Relaxed structures from a DFT study of SiMe3(NHSiMe3) adsorbed on fluorinated wurtzite ZnO(10-10), with 11.9 F per nm²

They can include metastable forms and reference structures, such as a clean host or a free molecule. Learned potentials proposed many of the starting structures, and made any amorphous part.

A slab (C6F48H19NO72Si2Zn96), relaxed in r2SCAN+rVV10 with the first 108 atoms held:
244
Lattice="13.9097 0 0 -5.8234 14.46 0 0 0 37" pbc="T T F"
F 13.657 0.016 5
F 5.731 2.426 5
F 11.716 4.836 5
F 3.79 7.246 5
F 9.775 9.656 5
F 1.849 12.066 5
F 2.727 1.533 5.566
F 8.711 3.943 5.566
F 0.785 6.353 5.566
F 6.77 8.763 5.566
F -1.156 11.173 5.566
F 4.829 13.583 5.566
Zn 1.245 0.408 6.164
Zn 7.229 2.818 6.164
Zn -0.696 5.228 6.164
Zn 5.288 7.638 6.164
Zn -2.637 10.048 6.164
Zn 3.347 12.458 6.164
Zn 4.421 1.987 6.353
Zn 10.405 4.397 6.353
Zn 2.48 6.807 6.353
Zn 8.464 9.217 6.353
Zn 0.539 11.627 6.353
Zn 6.523 14.037 6.353
O 8.132 1.248 6.753
O 0.207 3.658 6.753
O 6.191 6.068 6.753
O -1.734 8.478 6.753
O 4.25 10.888 6.753
O -3.675 13.298 6.753
F 5.126 0.111 6.923
F 11.11 2.521 6.923
F 3.185 4.931 6.923
F 9.169 7.341 6.923
F 1.244 9.751 6.923
F 7.228 12.161 6.923
Zn 7.046 0.009 7.645
O 13.606 0.582 7.563
Zn -0.88 2.418 7.645
O 5.681 2.992 7.563
Zn 5.105 4.829 7.645
O 11.665 5.402 7.563
Zn -2.821 7.239 7.645
O 3.74 7.812 7.563
Zn 3.163 9.649 7.645
O 9.724 10.222 7.563
Zn -4.762 12.059 7.645
O 1.798 12.632 7.563
Zn 9.713 1.339 7.679
Zn 1.788 3.749 7.679
Zn 7.772 6.159 7.679
Zn -0.153 8.569 7.679
Zn 5.831 10.979 7.679
Zn -2.094 13.389 7.679
F 2.922 2.118 7.988
F 8.906 4.528 7.988
F 0.981 6.938 7.988
F 6.965 9.348 7.988
F -0.961 11.758 7.988
F 5.024 14.168 7.988
Zn 13.888 0.024 9.412
Zn 5.962 2.434 9.412
Zn 11.947 4.844 9.412
Zn 4.021 7.254 9.412
Zn 10.005 9.664 9.412
Zn 2.08 12.074 9.412
O 6.696 0.603 9.505
O 12.681 3.013 9.505
O 4.755 5.423 9.505
O 10.739 7.833 9.505
O 2.814 10.243 9.505
O 8.798 12.653 9.505
O 9.691 1.833 9.573
O 1.766 4.242 9.573
O 7.75 6.652 9.573
O -0.175 9.062 9.573
O 5.809 11.473 9.573
O -2.116 13.883 9.573
Zn 3 1.22 9.766
Zn 8.985 3.63 9.766
Zn 1.059 6.04 9.766
Zn 7.043 8.45 9.766
Zn -0.882 10.86 9.766
Zn 5.102 13.27 9.766
Zn 8.406 0.615 10.447
Zn 11.454 1.827 10.44
Zn 0.481 3.025 10.447
Zn 3.529 4.237 10.44
Zn 6.465 5.435 10.447
Zn 9.513 6.647 10.44
Zn -1.46 7.845 10.447
Zn 1.588 9.057 10.44
Zn 4.524 10.255 10.447
Zn 7.572 11.467 10.44
Zn -3.401 12.665 10.447
Zn -0.353 13.877 10.44
O 12.227 0.025 10.519
O 1.209 1.193 10.48
O 4.302 2.435 10.519
O 7.193 3.603 10.48
O 10.286 4.845 10.519
O -0.732 6.013 10.48
O 2.361 7.255 10.519
O 5.252 8.423 10.48
O 8.345 9.665 10.519
O -2.673 10.833 10.48
O 0.42 12.075 10.519
O 3.311 13.243 10.48
O 5.254 0.016 12.307
Zn 1.428 0.609 12.35
O 8.135 1.165 12.314
O 11.194 2.402 12.284
Zn 7.43 3.002 12.344
O 3.336 4.824 12.314
O 6.238 6.009 12.337
O 9.327 7.24 12.315
Zn 5.484 7.832 12.346
O -1.699 8.413 12.345
O 1.396 9.647 12.312
Zn -2.448 10.238 12.346
O 4.279 10.828 12.339
O 7.378 12.08 12.302
Zn 3.536 12.661 12.347
O -3.65 13.245 12.332
Zn 4.521 1.836 12.384
O 0.22 3.577 12.362
Zn 10.526 4.245 12.383
Zn -0.52 5.421 12.351
Zn 2.596 6.646 12.373
Zn 8.583 9.054 12.375
Zn 0.65 11.464 12.372
Zn 6.641 13.9 12.387
Zn 6.081 10.851 13.03
Zn 9.92 1.206 13.088
Zn 2.016 3.632 13.078
Zn 8.031 6.016 13.065
Zn 0.094 8.429 13.061
Zn -1.859 13.254 13.056
O 2.725 1.821 13.249
O 8.736 4.212 13.222
O 0.809 6.625 13.208
O 6.79 9.05 13.207
O -1.138 11.453 13.209
O 4.852 13.867 13.217
O 5.746 3.01 13.326
O -2.185 5.429 13.34
O 3.801 7.833 13.327
O 9.779 10.252 13.327
O 1.854 12.647 13.332
Zn 6.922 0.013 13.399
O -0.231 0.618 13.379
Zn 12.854 2.415 13.398
Zn 5.013 4.834 13.395
Zn 10.985 7.242 13.431
Zn 3.056 9.659 13.411
Zn 9.034 12.078 13.405
F 7.918 6.918 14.843
F -0.002 9.327 14.846
F 5.99 11.695 14.829
F 9.338 1.803 14.877
F 2.012 4.527 14.868
F -1.99 14.082 14.858
Zn 2.767 1.328 15.12
O 12.115 2.892 15.089
Zn 8.796 3.721 15.116
Zn 0.835 6.123 15.1
Zn 6.814 8.586 15.104
Zn -1.114 10.993 15.106
Zn 4.873 13.353 15.099
Zn 0.117 0.058 15.234
O 6.631 0.559 15.245
Zn 6.146 2.418 15.175
Zn -1.84 4.756 15.223
O 4.79 5.436 15.238
Zn 4.157 7.259 15.181
Zn -3.774 9.69 15.189
Zn 2.207 12.056 15.185
O 8.766 12.652 15.24
O 10.703 7.849 15.27
O 2.78 10.212 15.264
F 4.202 2.504 15.826
F 10.1 4.974 15.898
F 2.226 7.313 15.884
F 8.206 9.762 15.887
F 0.294 12.135 15.91
F 6.312 14.424 15.943
O -0.761 6.057 16.006
O 7.206 3.677 16.067
O 5.252 8.495 16.068
O -2.682 10.937 16.061
O 3.317 13.276 16.07
O 1.364 1.018 16.286
Zn 3.593 4.397 16.405
Zn 7.513 11.65 16.442
Zn 8.289 0.461 16.547
Zn 11.484 1.87 16.532
Zn 9.46 6.833 16.471
Zn 1.534 9.194 16.456
Zn -0.366 14.029 16.489
Zn 6.351 5.278 16.62
Zn -1.642 7.631 16.612
Zn 4.345 10.067 16.645
Zn -3.573 12.545 16.586
F 9.817 1.457 17.338
F 2.059 3.794 17.339
F 7.78 6.416 17.298
F -0.134 8.692 17.274
F 5.833 11.18 17.268
F -2.027 13.546 17.314
Zn 0.961 2.174 17.726
F 6.816 0.063 17.794
F 12.902 2.058 17.822
F 4.862 4.89 17.816
F 10.807 7.219 17.826
F 2.853 9.627 17.817
F 8.838 12.116 17.788
H 3.761 1.576 18.08
H -0.059 4.931 18.183
H -4.197 13.849 19.049
C 4.016 1.807 19.118
H 4.276 2.866 19.174
H -1.333 4.241 19.198
C -0.396 4.801 19.214
H 4.909 1.224 19.361
H 2.934 5.008 19.352
H -0.617 5.799 19.606
N 1.168 2.297 19.73
H 0.343 1.765 20.015
C -3.732 14.027 20.021
H -2.873 13.356 20.092
Si 2.616 1.334 20.24
Si 0.871 3.995 20.311
C 2.462 4.952 20.332
H 2.235 5.975 20.646
H -4.454 13.723 20.784
H 3.197 4.557 21.035
C 3.045 1.632 22.03
H -0.74 3.222 22.04
C 0.161 3.841 22.03
H 3.901 1.002 22.288
H 3.321 2.663 22.251
H -0.126 4.829 22.398
H 2.223 1.349 22.692
H 0.871 3.418 22.742

A slab (C6F48H19NO72Si2Zn96), relaxed in r2SCAN+rVV10 with the first 108 atoms held:
244
Lattice="13.9097 0 0 -5.8234 14.46 0 0 0 37" pbc="T T F"
F 13.657 0.016 5
F 5.731 2.426 5
F 11.716 4.836 5
F 3.79 7.246 5
F 9.775 9.656 5
F 1.849 12.066 5
F 2.727 1.533 5.566
F 8.711 3.943 5.566
F 0.785 6.353 5.566
F 6.77 8.763 5.566
F -1.156 11.173 5.566
F 4.829 13.583 5.566
Zn 1.245 0.408 6.164
Zn 7.229 2.818 6.164
Zn -0.696 5.228 6.164
Zn 5.288 7.638 6.164
Zn -2.637 10.048 6.164
Zn 3.347 12.458 6.164
Zn 4.421 1.987 6.353
Zn 10.405 4.397 6.353
Zn 2.48 6.807 6.353
Zn 8.464 9.217 6.353
Zn 0.539 11.627 6.353
Zn 6.523 14.037 6.353
O 8.132 1.248 6.753
O 0.207 3.658 6.753
O 6.191 6.068 6.753
O -1.734 8.478 6.753
O 4.25 10.888 6.753
O -3.675 13.298 6.753
F 5.126 0.111 6.923
F 11.11 2.521 6.923
F 3.185 4.931 6.923
F 9.169 7.341 6.923
F 1.244 9.751 6.923
F 7.228 12.161 6.923
Zn 7.046 0.009 7.645
O 13.606 0.582 7.563
Zn -0.88 2.418 7.645
O 5.681 2.992 7.563
Zn 5.105 4.829 7.645
O 11.665 5.402 7.563
Zn -2.821 7.239 7.645
O 3.74 7.812 7.563
Zn 3.163 9.649 7.645
O 9.724 10.222 7.563
Zn -4.762 12.059 7.645
O 1.798 12.632 7.563
Zn 9.713 1.339 7.679
Zn 1.788 3.749 7.679
Zn 7.772 6.159 7.679
Zn -0.153 8.569 7.679
Zn 5.831 10.979 7.679
Zn -2.094 13.389 7.679
F 2.922 2.118 7.988
F 8.906 4.528 7.988
F 0.981 6.938 7.988
F 6.965 9.348 7.988
F -0.961 11.758 7.988
F 5.024 14.168 7.988
Zn 13.888 0.024 9.412
Zn 5.962 2.434 9.412
Zn 11.947 4.844 9.412
Zn 4.021 7.254 9.412
Zn 10.005 9.664 9.412
Zn 2.08 12.074 9.412
O 6.696 0.603 9.505
O 12.681 3.013 9.505
O 4.755 5.423 9.505
O 10.739 7.833 9.505
O 2.814 10.243 9.505
O 8.798 12.653 9.505
O 9.691 1.833 9.573
O 1.766 4.242 9.573
O 7.75 6.652 9.573
O -0.175 9.062 9.573
O 5.809 11.473 9.573
O -2.116 13.883 9.573
Zn 3 1.22 9.766
Zn 8.985 3.63 9.766
Zn 1.059 6.04 9.766
Zn 7.043 8.45 9.766
Zn -0.882 10.86 9.766
Zn 5.102 13.27 9.766
Zn 8.406 0.615 10.447
Zn 11.454 1.827 10.44
Zn 0.481 3.025 10.447
Zn 3.529 4.237 10.44
Zn 6.465 5.435 10.447
Zn 9.513 6.647 10.44
Zn -1.46 7.845 10.447
Zn 1.588 9.057 10.44
Zn 4.524 10.255 10.447
Zn 7.572 11.467 10.44
Zn -3.401 12.665 10.447
Zn -0.353 13.877 10.44
O 12.227 0.025 10.519
O 1.209 1.193 10.48
O 4.302 2.435 10.519
O 7.193 3.603 10.48
O 10.286 4.845 10.519
O -0.732 6.013 10.48
O 2.361 7.255 10.519
O 5.252 8.423 10.48
O 8.345 9.665 10.519
O -2.673 10.833 10.48
O 0.42 12.075 10.519
O 3.311 13.243 10.48
O 5.255 0.024 12.303
Zn 1.432 0.611 12.34
O 8.14 1.165 12.318
O 11.182 2.409 12.278
Zn 7.438 3.003 12.343
O 3.324 4.814 12.329
O 6.23 6.002 12.344
O 9.328 7.232 12.313
O -1.685 8.406 12.343
O 1.405 9.636 12.315
Zn -2.433 10.226 12.345
O 4.27 10.825 12.328
O 7.344 12.079 12.293
Zn 3.541 12.662 12.347
O -3.66 13.242 12.339
Zn 4.529 1.846 12.382
O 0.229 3.593 12.365
Zn 10.529 4.261 12.389
Zn -0.521 5.44 12.356
Zn 2.596 6.648 12.375
Zn 5.485 7.831 12.351
Zn 8.577 9.038 12.372
Zn 0.669 11.454 12.371
Zn 6.633 13.904 12.379
Zn 6.066 10.844 13.045
Zn -1.848 13.226 13.014
Zn 9.917 1.221 13.111
Zn 2.01 3.643 13.126
Zn 8.028 6.014 13.061
Zn 0.096 8.44 13.086
O 8.738 4.213 13.228
O 0.814 6.627 13.229
O 6.792 9.048 13.214
O -1.121 11.442 13.19
O 4.854 13.878 13.22
O 2.724 1.821 13.255
O 5.756 3.009 13.329
O -2.19 5.46 13.337
O 3.806 7.82 13.339
O 9.79 10.222 13.31
O 1.861 12.647 13.335
Zn 6.923 0.009 13.401
O -0.237 0.646 13.356
Zn 12.845 2.445 13.38
Zn 5.007 4.83 13.413
Zn 10.977 7.277 13.447
Zn 3.066 9.651 13.414
Zn 9.021 12.022 13.357
F 7.947 6.94 14.828
F -0.029 9.378 14.848
F -1.871 13.985 14.846
F 9.319 1.818 14.907
F 5.814 11.573 14.864
O 12.061 2.943 15.04
F 1.969 4.494 14.966
Zn 2.859 1.206 15.068
Zn 8.802 3.76 15.13
Zn 0.821 6.148 15.123
Zn 6.824 8.594 15.116
Zn -1.121 11.068 15.119
Zn 4.894 13.332 15.089
Zn -5.724 14.411 15.133
Zn 6.189 2.407 15.17
Zn -1.848 4.801 15.223
Zn 4.147 7.229 15.2
Zn -3.758 9.78 15.218
Zn 2.239 12.065 15.188
O 8.614 12.529 15.165
O 6.69 0.556 15.254
O 4.728 5.387 15.264
O 10.706 7.927 15.274
O 2.793 10.217 15.257
F 4.23 2.429 15.778
F 10.088 5.039 15.888
F 2.212 7.339 15.891
F 0.343 12.118 15.948
F 6.331 14.445 15.901
O -0.776 6.089 16.031
F 8.235 9.707 15.972
O -2.75 11.164 15.971
O 7.206 3.692 16.074
O 5.253 8.472 16.064
O 3.353 13.274 16.086
O 1.596 0.469 16.233
Zn 3.545 4.265 16.432
Zn 8.393 0.497 16.532
Zn 11.593 1.899 16.516
Zn 9.425 6.896 16.458
Zn 1.54 9.233 16.463
Zn 7.576 11.616 16.525
Zn -3.572 12.845 16.462
Zn -0.24 14.031 16.547
Zn 6.294 5.262 16.636
Zn -1.657 7.668 16.616
Zn 4.382 10.075 16.617
F 7.731 6.426 17.268
F -0.142 8.739 17.265
F 5.922 11.114 17.331
F 9.962 1.454 17.355
F 2.136 3.299 17.354
F -1.884 13.578 17.376
F -0.696 2.068 17.58
F 6.959 0.117 17.82
Zn 1.194 1.638 17.75
F 4.794 4.825 17.818
F 10.765 7.284 17.816
F 2.882 9.674 17.804
F 8.908 12.361 17.788
H 4.034 1.37 18.014
H 6.752 14.3 18.339
C 4.215 1.723 19.029
H 4.147 2.812 19.03
H -4.268 14.113 19.015
H 5.245 1.448 19.277
N 1.454 0.584 19.441
H 6.968 12.913 19.407
C 6.764 13.984 19.382
H 5.757 14.143 19.78
H -0.745 2.801 19.911
H -1.979 13.086 20.002
Si 3.048 0.939 20.249
Si -0.084 0.462 20.407
C -0.653 2.186 20.808
C -2.113 13.768 20.845
H 2.361 3.101 21.237
H 12.265 2.131 21.265
H -1.132 13.91 21.305
H 0.004 2.694 21.513
C 2.773 2.166 21.623
H -2.763 13.288 21.578
H 8.665 12.924 21.709
H 3.752 2.404 22.049
C -5.596 13.929 21.955
H 2.137 1.816 22.435
H 7.366 13.816 22.489
H -4.883 14.38 22.645

A slab (C6F48H19NO72Si2Zn96), relaxed in r2SCAN+rVV10 with the first 108 atoms held:
244
Lattice="13.9097 0 0 -5.8234 14.46 0 0 0 37" pbc="T T F"
F 13.657 0.016 5
F 5.731 2.426 5
F 11.716 4.836 5
F 3.79 7.246 5
F 9.775 9.656 5
F 1.849 12.066 5
F 2.727 1.533 5.566
F 8.711 3.943 5.566
F 0.785 6.353 5.566
F 6.77 8.763 5.566
F -1.156 11.173 5.566
F 4.829 13.583 5.566
Zn 1.245 0.408 6.164
Zn 7.229 2.818 6.164
Zn -0.696 5.228 6.164
Zn 5.288 7.638 6.164
Zn -2.637 10.048 6.164
Zn 3.347 12.458 6.164
Zn 4.421 1.987 6.353
Zn 10.405 4.397 6.353
Zn 2.48 6.807 6.353
Zn 8.464 9.217 6.353
Zn 0.539 11.627 6.353
Zn 6.523 14.037 6.353
O 8.132 1.248 6.753
O 0.207 3.658 6.753
O 6.191 6.068 6.753
O -1.734 8.478 6.753
O 4.25 10.888 6.753
O -3.675 13.298 6.753
F 5.126 0.111 6.923
F 11.11 2.521 6.923
F 3.185 4.931 6.923
F 9.169 7.341 6.923
F 1.244 9.751 6.923
F 7.228 12.161 6.923
Zn 7.046 0.009 7.645
O 13.606 0.582 7.563
Zn -0.88 2.418 7.645
O 5.681 2.992 7.563
Zn 5.105 4.829 7.645
O 11.665 5.402 7.563
Zn -2.821 7.239 7.645
O 3.74 7.812 7.563
Zn 3.163 9.649 7.645
O 9.724 10.222 7.563
Zn -4.762 12.059 7.645
O 1.798 12.632 7.563
Zn 9.713 1.339 7.679
Zn 1.788 3.749 7.679
Zn 7.772 6.159 7.679
Zn -0.153 8.569 7.679
Zn 5.831 10.979 7.679
Zn -2.094 13.389 7.679
F 2.922 2.118 7.988
F 8.906 4.528 7.988
F 0.981 6.938 7.988
F 6.965 9.348 7.988
F -0.961 11.758 7.988
F 5.024 14.168 7.988
Zn 13.888 0.024 9.412
Zn 5.962 2.434 9.412
Zn 11.947 4.844 9.412
Zn 4.021 7.254 9.412
Zn 10.005 9.664 9.412
Zn 2.08 12.074 9.412
O 6.696 0.603 9.505
O 12.681 3.013 9.505
O 4.755 5.423 9.505
O 10.739 7.833 9.505
O 2.814 10.243 9.505
O 8.798 12.653 9.505
O 9.691 1.833 9.573
O 1.766 4.242 9.573
O 7.75 6.652 9.573
O -0.175 9.062 9.573
O 5.809 11.473 9.573
O -2.116 13.883 9.573
Zn 3 1.22 9.766
Zn 8.985 3.63 9.766
Zn 1.059 6.04 9.766
Zn 7.043 8.45 9.766
Zn -0.882 10.86 9.766
Zn 5.102 13.27 9.766
Zn 8.406 0.615 10.447
Zn 11.454 1.827 10.44
Zn 0.481 3.025 10.447
Zn 3.529 4.237 10.44
Zn 6.465 5.435 10.447
Zn 9.513 6.647 10.44
Zn -1.46 7.845 10.447
Zn 1.588 9.057 10.44
Zn 4.524 10.255 10.447
Zn 7.572 11.467 10.44
Zn -3.401 12.665 10.447
Zn -0.353 13.877 10.44
O 12.227 0.025 10.519
O 1.209 1.193 10.48
O 4.302 2.435 10.519
O 7.193 3.603 10.48
O 10.286 4.845 10.519
O -0.732 6.013 10.48
O 2.361 7.255 10.519
O 5.252 8.423 10.48
O 8.345 9.665 10.519
O -2.673 10.833 10.48
O 0.42 12.075 10.519
O 3.311 13.243 10.48
O 5.25 0.026 12.302
Zn 1.435 0.617 12.348
O 8.141 1.164 12.316
O 11.186 2.408 12.28
Zn 7.435 2.999 12.341
O 3.325 4.813 12.323
O 6.233 6.005 12.339
O 9.328 7.232 12.314
Zn 5.48 7.831 12.347
O -1.691 8.409 12.342
O 1.405 9.641 12.313
Zn -2.436 10.23 12.346
O 4.273 10.825 12.331
O 7.349 12.079 12.292
Zn 3.545 12.662 12.348
O -3.661 13.248 12.332
Zn 4.509 1.842 12.393
O 0.228 3.59 12.364
Zn 10.531 4.259 12.387
Zn -0.522 5.438 12.355
Zn 2.59 6.644 12.374
Zn 8.579 9.041 12.374
Zn 0.667 11.459 12.371
Zn 6.637 13.904 12.381
Zn 6.071 10.843 13.04
Zn -1.854 13.233 13.021
Zn 9.919 1.217 13.106
Zn 2.011 3.637 13.12
Zn 8.03 6.009 13.056
Zn 0.091 8.45 13.079
O 8.739 4.208 13.224
O 0.805 6.638 13.218
O 6.789 9.044 13.209
O -1.123 11.448 13.19
O 4.858 13.876 13.224
O 2.714 1.816 13.302
O 5.75 3.007 13.324
O -2.189 5.456 13.342
O 3.8 7.821 13.334
O 9.789 10.227 13.313
O 1.864 12.646 13.333
Zn 6.922 0.006 13.392
O -0.235 0.643 13.368
Zn 12.846 2.442 13.385
Zn 5.012 4.83 13.397
Zn 10.977 7.273 13.446
Zn 3.063 9.654 13.415
Zn 9.027 12.032 13.359
F 7.933 6.915 14.832
F -0.024 9.382 14.847
F -1.919 13.999 14.842
F 9.331 1.813 14.901
F 1.998 4.559 14.912
F 5.855 11.6 14.855
Zn 2.821 1.211 15.137
O 12.076 2.932 15.054
Zn 8.813 3.75 15.125
Zn 0.808 6.164 15.112
Zn 6.807 8.568 15.104
Zn -1.119 11.075 15.118
Zn 4.893 13.341 15.098
O 6.688 0.55 15.241
Zn 6.198 2.402 15.16
Zn -1.843 4.792 15.228
O 4.758 5.397 15.249
Zn 4.136 7.228 15.191
Zn -3.755 9.779 15.22
Zn 2.233 12.073 15.19
O 8.632 12.543 15.168
Zn -5.734 14.413 15.15
O 10.701 7.922 15.273
O 2.788 10.222 15.259
F 4.256 2.391 15.804
F 10.092 5.034 15.888
F 2.208 7.344 15.887
F 8.226 9.68 15.934
F 0.335 12.137 15.945
F 6.325 14.446 15.932
O -0.776 6.085 16.037
O -2.738 11.15 15.984
O 7.217 3.681 16.069
O 5.244 8.462 16.066
O 3.349 13.279 16.089
O 1.54 0.488 16.317
Zn 3.579 4.271 16.376
Zn 8.376 0.497 16.538
Zn 11.576 1.901 16.534
Zn 9.425 6.891 16.455
Zn 1.525 9.234 16.457
Zn 7.543 11.571 16.472
Zn -3.596 12.803 16.521
Zn -0.264 14.057 16.536
Zn 6.315 5.255 16.627
Zn -1.664 7.665 16.615
Zn 4.361 10.059 16.622
F 2.127 3.297 17.175
F 7.736 6.422 17.278
F -0.153 8.736 17.265
F 5.884 11.109 17.313
F 9.931 1.468 17.357
F -1.916 13.636 17.355
F -0.778 2.123 17.666
F 6.925 0.152 17.812
Zn 1.131 1.686 17.759
F 4.814 4.774 17.801
F 10.762 7.274 17.818
F 2.862 9.651 17.807
F 8.897 12.139 17.753
H 4 1.912 18.2
H 7.475 14.015 18.346
H 2.102 4.57 19.177
C 4.194 1.808 19.269
H -3.195 13.457 19.297
C 7.277 14.071 19.417
H 4.39 0.754 19.473
H 5.11 2.367 19.479
H 12.278 0.314 19.573
H 6.94 13.077 19.724
N 1.263 1.688 19.763
H 0.511 2.358 19.948
C 2.519 4.303 20.148
Si 2.811 2.475 20.314
H 3.461 4.845 20.257
H -4.077 12.343 20.326
C -3.711 13.37 20.255
Si 0.689 0.089 20.409
H 1.837 4.66 20.925
H -2.971 13.521 21.043
C 3.152 2.093 22.108
C 0.151 0.305 22.182
H 3.316 1.033 22.304
H 13.347 1.126 22.288
H 4.068 2.62 22.391
H 7.726 13.855 22.508
H 2.356 2.448 22.765
H 0.98 0.482 22.866

A slab (C6F48H19NO72Si2Zn96), relaxed in r2SCAN+rVV10 with the first 108 atoms held:
244
Lattice="13.9097 0 0 -5.8234 14.46 0 0 0 37" pbc="T T F"
F 13.657 0.016 5
F 5.731 2.426 5
F 11.716 4.836 5
F 3.79 7.246 5
F 9.775 9.656 5
F 1.849 12.066 5
F 2.727 1.533 5.566
F 8.711 3.943 5.566
F 0.785 6.353 5.566
F 6.77 8.763 5.566
F -1.156 11.173 5.566
F 4.829 13.583 5.566
Zn 1.245 0.408 6.164
Zn 7.229 2.818 6.164
Zn -0.696 5.228 6.164
Zn 5.288 7.638 6.164
Zn -2.637 10.048 6.164
Zn 3.347 12.458 6.164
Zn 4.421 1.987 6.353
Zn 10.405 4.397 6.353
Zn 2.48 6.807 6.353
Zn 8.464 9.217 6.353
Zn 0.539 11.627 6.353
Zn 6.523 14.037 6.353
O 8.132 1.248 6.753
O 0.207 3.658 6.753
O 6.191 6.068 6.753
O -1.734 8.478 6.753
O 4.25 10.888 6.753
O -3.675 13.298 6.753
F 5.126 0.111 6.923
F 11.11 2.521 6.923
F 3.185 4.931 6.923
F 9.169 7.341 6.923
F 1.244 9.751 6.923
F 7.228 12.161 6.923
Zn 7.046 0.009 7.645
O 13.606 0.582 7.563
Zn -0.88 2.418 7.645
O 5.681 2.992 7.563
Zn 5.105 4.829 7.645
O 11.665 5.402 7.563
Zn -2.821 7.239 7.645
O 3.74 7.812 7.563
Zn 3.163 9.649 7.645
O 9.724 10.222 7.563
Zn -4.762 12.059 7.645
O 1.798 12.632 7.563
Zn 9.713 1.339 7.679
Zn 1.788 3.749 7.679
Zn 7.772 6.159 7.679
Zn -0.153 8.569 7.679
Zn 5.831 10.979 7.679
Zn -2.094 13.389 7.679
F 2.922 2.118 7.988
F 8.906 4.528 7.988
F 0.981 6.938 7.988
F 6.965 9.348 7.988
F -0.961 11.758 7.988
F 5.024 14.168 7.988
Zn 13.888 0.024 9.412
Zn 5.962 2.434 9.412
Zn 11.947 4.844 9.412
Zn 4.021 7.254 9.412
Zn 10.005 9.664 9.412
Zn 2.08 12.074 9.412
O 6.696 0.603 9.505
O 12.681 3.013 9.505
O 4.755 5.423 9.505
O 10.739 7.833 9.505
O 2.814 10.243 9.505
O 8.798 12.653 9.505
O 9.691 1.833 9.573
O 1.766 4.242 9.573
O 7.75 6.652 9.573
O -0.175 9.062 9.573
O 5.809 11.473 9.573
O -2.116 13.883 9.573
Zn 3 1.22 9.766
Zn 8.985 3.63 9.766
Zn 1.059 6.04 9.766
Zn 7.043 8.45 9.766
Zn -0.882 10.86 9.766
Zn 5.102 13.27 9.766
Zn 8.406 0.615 10.447
Zn 11.454 1.827 10.44
Zn 0.481 3.025 10.447
Zn 3.529 4.237 10.44
Zn 6.465 5.435 10.447
Zn 9.513 6.647 10.44
Zn -1.46 7.845 10.447
Zn 1.588 9.057 10.44
Zn 4.524 10.255 10.447
Zn 7.572 11.467 10.44
Zn -3.401 12.665 10.447
Zn -0.353 13.877 10.44
O 12.227 0.025 10.519
O 1.209 1.193 10.48
O 4.302 2.435 10.519
O 7.193 3.603 10.48
O 10.286 4.845 10.519
O -0.732 6.013 10.48
O 2.361 7.255 10.519
O 5.252 8.423 10.48
O 8.345 9.665 10.519
O -2.673 10.833 10.48
O 0.42 12.075 10.519
O 3.311 13.243 10.48
O 5.254 0.025 12.302
Zn 1.429 0.613 12.346
O 8.141 1.165 12.318
O 11.183 2.407 12.275
Zn 7.435 3.002 12.342
O 3.325 4.813 12.327
O 6.232 6 12.342
O 9.326 7.234 12.313
Zn 5.483 7.828 12.347
O -1.689 8.409 12.342
O 1.403 9.638 12.314
Zn -2.437 10.23 12.346
O 4.273 10.826 12.33
O 7.353 12.084 12.292
Zn 3.543 12.663 12.346
O -3.659 13.247 12.333
Zn 4.519 1.843 12.387
O 0.228 3.591 12.364
Zn 10.531 4.259 12.388
Zn -0.52 5.439 12.355
Zn 2.592 6.644 12.374
Zn 8.58 9.043 12.373
Zn 0.665 11.456 12.372
Zn 6.643 13.91 12.385
Zn 6.074 10.843 13.03
Zn -1.851 13.231 13.016
Zn 9.919 1.218 13.107
Zn 2.011 3.637 13.122
Zn 8.029 6.013 13.061
Zn 0.094 8.443 13.084
O 8.739 4.21 13.225
O 0.81 6.63 13.226
O 6.79 9.045 13.208
O -1.125 11.445 13.194
O 4.858 13.877 13.218
O 2.719 1.815 13.277
O 5.752 3.007 13.327
O -2.19 5.462 13.335
O 3.804 7.819 13.334
O 9.787 10.231 13.313
O 1.861 12.648 13.331
Zn 6.923 0.009 13.397
O -0.231 0.646 13.384
Zn 12.846 2.442 13.377
Zn 5.008 4.829 13.408
Zn 10.976 7.277 13.443
Zn 3.066 9.65 13.41
Zn 9.025 12.038 13.368
F 7.933 6.929 14.831
F -0.033 9.374 14.849
F 5.868 11.59 14.848
F -1.895 13.999 14.839
F 9.323 1.807 14.907
F 1.974 4.509 14.94
O 12.027 2.944 15.021
Zn 2.844 1.21 15.099
Zn 8.808 3.752 15.125
Zn 0.816 6.144 15.12
Zn 6.813 8.589 15.108
Zn -1.131 11.066 15.121
Zn 4.897 13.32 15.083
O 6.688 0.557 15.249
Zn 6.185 2.409 15.169
Zn -1.853 4.8 15.221
Zn 4.143 7.234 15.194
Zn -3.764 9.777 15.218
Zn 2.237 12.058 15.18
O 8.645 12.562 15.175
Zn -5.715 14.438 15.182
O 4.747 5.399 15.257
O 10.702 7.922 15.272
O 2.791 10.211 15.255
F 4.229 2.437 15.781
F 10.085 5.036 15.89
F 2.21 7.334 15.887
F 8.221 9.712 15.945
F 0.343 12.113 15.935
F 6.325 14.422 15.921
O -0.777 6.081 16.033
O -2.748 11.142 15.992
O 7.212 3.689 16.069
O 5.249 8.471 16.068
O 3.354 13.266 16.076
O 1.591 0.51 16.314
Zn 3.572 4.297 16.421
Zn 8.387 0.484 16.527
Zn 11.554 1.881 16.479
Zn 9.429 6.895 16.458
Zn 1.53 9.227 16.455
Zn 7.549 11.613 16.491
Zn -3.586 12.81 16.522
Zn -0.242 14.026 16.529
Zn 6.317 5.268 16.63
Zn -1.658 7.666 16.611
Zn 4.366 10.066 16.627
F 2.151 3.401 17.34
F 7.743 6.431 17.279
F -0.145 8.73 17.267
F 5.884 11.132 17.308
F -1.878 13.562 17.348
F 9.944 1.446 17.359
F -0.712 2.026 17.506
F 6.957 0.09 17.813
Zn 1.198 1.705 17.764
F 4.828 4.831 17.82
F 10.772 7.273 17.817
F 2.863 9.659 17.806
F 8.866 12.276 17.775
H 3.965 1.423 17.986
H 12.766 0.009 18.766
C 4.256 1.674 19.007
H 4.388 2.757 19.063
H 5.227 1.205 19.188
H -3.561 13.313 19.378
H 12.577 3.19 19.468
N 1.414 1.777 19.761
H 1.518 2.792 19.849
H 7.934 13.444 19.802
C 7.24 14.286 19.8
Si 3.015 1.063 20.246
H -2.042 13.2 20.25
C -3.023 13.68 20.255
H 6.344 13.976 20.345
C 12.692 2.845 20.495
Si -0.136 1.337 20.61
H 11.696 2.622 20.886
H -0.814 3.667 21.092
H -3.56 13.335 21.14
C 3.517 1.72 21.917
H 3.448 2.81 21.957
H 4.566 1.463 22.088
C 0.182 0.986 22.415
H 0.817 0.116 22.587
H 2.936 1.31 22.742
H 13.128 0.782 22.89
H 0.623 1.842 22.931
